Relaxed structures: I41/amd TbVO4(100) on I41/a HfGeO4(112)

1 cell of TbVO4(100) on 1 of HfGeO4(112), with [001] along [11-1]; the film is strained by −0.7% and −3.9% in the plane and +1.3% along its normal. The learned potential PET-MAD placed the film on the substrate, for up to three pairs of terminations. DFT then relaxed up to 6 Å on each side of the interface, with the rest of the substrate held and the rest of the film rigid, and the same atoms of each slab alone.

The interface (14 Ge, 14 Hf, 104 O, 12 Tb and 12 V atoms), relaxed in r2SCAN+rVV10:
156
Lattice="6.2493 0 0 0 6.8527 0 0 0 56" pbc="T T F"
O 2.695 5.784 7.596
O 4.712 3.279 7.865
O 2.474 1.771 8.038
O 5.192 0.227 8.22
Ge 4.273 1.759 8.587
O 0.428 4.764 8.575
Hf 4.267 5.142 8.641
Hf 1.325 6.735 8.707
Ge 1.375 3.243 8.787
O 0.533 1.866 9.448
O 2.748 3.931 9.611
O 3.033 6.616 9.867
O 4.401 2.028 10.383
O 4.696 4.81 10.744
O 0.507 6.568 10.73
O 0.866 3.599 11.362
Hf 6.183 1.688 11.523
Ge 3.097 0.02 11.596
Hf 3.118 3.423 11.585
Ge 6.217 5.102 11.57
O 2.163 1.508 11.767
O 2.57 5.347 12.317
O 4.657 0.341 12.357
O 4.883 3.101 12.691
O 0.089 5.466 13.301
O 0.308 1.386 13.636
O 2.402 3.226 13.681
O 2.761 0.2 14.228
Hf 4.984 0 14.428
Ge 1.86 1.713 14.428
Ge 4.984 3.426 14.428
Hf 1.86 5.139 14.428
O 4.083 4.939 14.628
O 4.442 1.913 15.175
O 0.287 3.753 15.22
O 0.506 6.526 15.555
O 1.967 2.04 16.167
O 2.187 4.813 16.502
O 4.281 6.652 16.547
O 4.639 3.627 17.093
Ge 0.614 0 17.293
Hf 3.738 1.713 17.293
Hf 0.614 3.426 17.293
Ge 3.738 5.139 17.293
O 5.962 1.513 17.493
O 0.071 5.34 18.04
O 2.165 0.327 18.085
O 2.385 3.099 18.42
O 3.846 5.466 19.032
O 4.065 1.386 19.367
O 6.16 3.226 19.412
O 0.269 0.2 19.959
Hf 2.492 0 20.159
Ge 5.617 1.713 20.159
Ge 2.492 3.426 20.159
Hf 5.617 5.139 20.159
O 1.591 4.939 20.359
O 1.949 1.913 20.906
O 4.044 3.753 20.951
O 4.263 6.526 21.286
O 5.729 2.05 21.892
O 5.94 4.797 22.227
O 1.792 6.654 22.264
O 2.154 3.627 22.838
Ge 4.361 0.003 23.02
Hf 1.247 1.717 23.03
Ge 1.244 5.136 22.984
Hf 4.377 3.421 23.05
O 3.472 1.515 23.223
O 5.912 0.341 23.793
O 3.838 5.355 23.802
O 6.118 3.079 24.198
O 1.31 5.466 24.697
O 1.599 1.356 25.088
O 3.697 3.213 25.226
O 4.016 0.237 25.806
Hf 6.245 0.022 25.856
Ge 0.021 3.446 25.942
Hf 3.022 5.161 25.881
Ge 3.083 1.736 25.965
O 5.36 4.963 26.209
O 1.582 3.738 26.674
O 5.888 1.937 26.829
O 1.55 6.394 26.998
O 3.375 1.912 27.737
O 3.371 4.928 27.941
O 5.486 6.606 28.718
Tb 1.325 5.306 28.958
Tb 5.976 1.879 29.201
V 4.468 5.303 29.158
V 2.747 1.871 29.334
O 5.605 4.055 29.263
O 1.654 0.613 29.511
O 1.731 3.168 29.552
O 4.043 1.838 30.436
O 3.443 5.499 30.472
O 0.839 5.436 31.383
O 0.155 1.924 31.465
O 2.37 3.251 32.697
O 4.927 4.119 32.703
Tb 2.913 5.402 32.742
V 6.051 5.402 32.721
O 2.379 0.698 32.755
V 1.252 1.967 32.75
Tb 4.39 1.97 32.768
O 4.919 6.672 32.764
O 0.201 1.968 34.071
O 0.838 5.402 34.071
O 3.962 1.973 35.022
O 3.326 5.399 35.022
O 5.512 4.129 36.348
O 1.78 0.702 36.353
V 2.905 1.974 36.352
Tb 6.021 1.972 36.352
O 1.772 3.241 36.351
Tb 1.266 5.399 36.352
V 4.384 5.399 36.352
O 5.511 6.669 36.356
O 3.962 1.976 37.682
O 3.326 5.395 37.681
O 0.201 1.973 38.633
O 0.838 5.399 38.633
O 2.388 0.703 39.958
V 1.259 1.972 39.962
Tb 4.391 1.972 39.962
O 2.387 3.243 39.967
O 4.905 4.129 39.964
Tb 2.897 5.399 39.962
V 6.029 5.401 39.962
O 4.896 6.667 39.961
O 0.201 1.968 41.292
O 0.838 5.402 41.292
O 3.962 1.973 42.243
O 3.326 5.399 42.243
O 1.794 0.692 43.549
O 1.789 3.252 43.545
O 5.5 4.119 43.54
O 5.5 6.68 43.548
V 2.903 1.973 43.556
Tb 6.038 1.973 43.582
Tb 1.254 5.398 43.579
V 4.388 5.399 43.555
O 3.974 1.975 44.88
O 3.319 5.394 44.879
O 0.239 1.974 45.832
O 0.805 5.393 45.828
Tb 4.426 1.969 47.071
Tb 2.866 5.396 47.072
V 1.254 1.971 47.229
V 6.04 5.396 47.226
O 2.421 0.7 47.289
O 2.421 3.241 47.299
O 4.875 4.125 47.294
O 4.872 6.665 47.289
O 0.114 1.967 48.42
O 0.929 5.4 48.42

The strained slab of I41/amd TbVO4(100) alone (48 O, 12 Tb and 12 V atoms), relaxed in r2SCAN+rVV10:
72
Lattice="6.2493 0 0 0 6.8527 0 0 0 33.6" pbc="T T F"
O 4.049 1.981 6.511
O 3.229 5.404 6.51
O 1.751 0.71 7.653
V 2.918 1.98 7.711
O 1.75 3.249 7.656
O 5.527 4.136 7.657
V 4.36 5.406 7.71
O 5.528 6.676 7.652
Tb 5.995 1.98 7.868
Tb 1.283 5.406 7.867
O 3.923 1.979 9.111
O 3.355 5.408 9.111
O 0.179 1.981 10.072
O 0.849 5.408 10.072
O 2.359 0.701 11.405
V 1.248 1.981 11.398
Tb 4.365 1.981 11.369
O 2.358 3.261 11.407
O 4.918 4.128 11.406
Tb 2.912 5.408 11.369
V 6.029 5.408 11.397
O 4.917 6.687 11.404
O 0.195 1.978 12.714
O 0.831 5.412 12.714
O 3.956 1.982 13.665
O 3.319 5.409 13.665
O 1.774 0.712 14.996
V 2.898 1.984 14.995
Tb 6.015 1.982 14.995
O 1.766 3.25 14.994
O 5.506 4.138 14.991
Tb 1.26 5.408 14.995
V 4.377 5.408 14.995
O 5.505 6.679 14.999
O 3.956 1.985 16.325
O 3.319 5.404 16.324
O 0.195 1.982 17.276
O 0.831 5.409 17.276
O 2.381 0.712 18.601
V 1.252 1.982 18.605
Tb 4.385 1.982 18.605
O 2.38 3.252 18.61
O 4.899 4.138 18.607
Tb 2.89 5.408 18.605
V 6.023 5.41 18.605
O 4.89 6.677 18.604
O 0.195 1.978 19.935
O 0.831 5.412 19.935
O 3.956 1.982 20.886
O 3.319 5.409 20.886
O 1.787 0.701 22.192
V 2.897 1.983 22.199
Tb 6.032 1.982 22.225
O 1.782 3.261 22.188
O 5.494 4.128 22.183
Tb 1.247 5.408 22.222
V 4.382 5.409 22.198
O 5.494 6.689 22.192
O 3.967 1.985 23.523
O 3.313 5.403 23.522
O 0.233 1.983 24.475
O 0.798 5.402 24.471
Tb 4.419 1.978 25.714
Tb 2.86 5.405 25.715
O 2.415 0.71 25.932
V 1.248 1.98 25.872
O 2.415 3.25 25.942
O 4.869 4.135 25.936
V 6.033 5.405 25.869
O 4.865 6.675 25.932
O 0.108 1.976 27.063
O 0.922 5.409 27.063
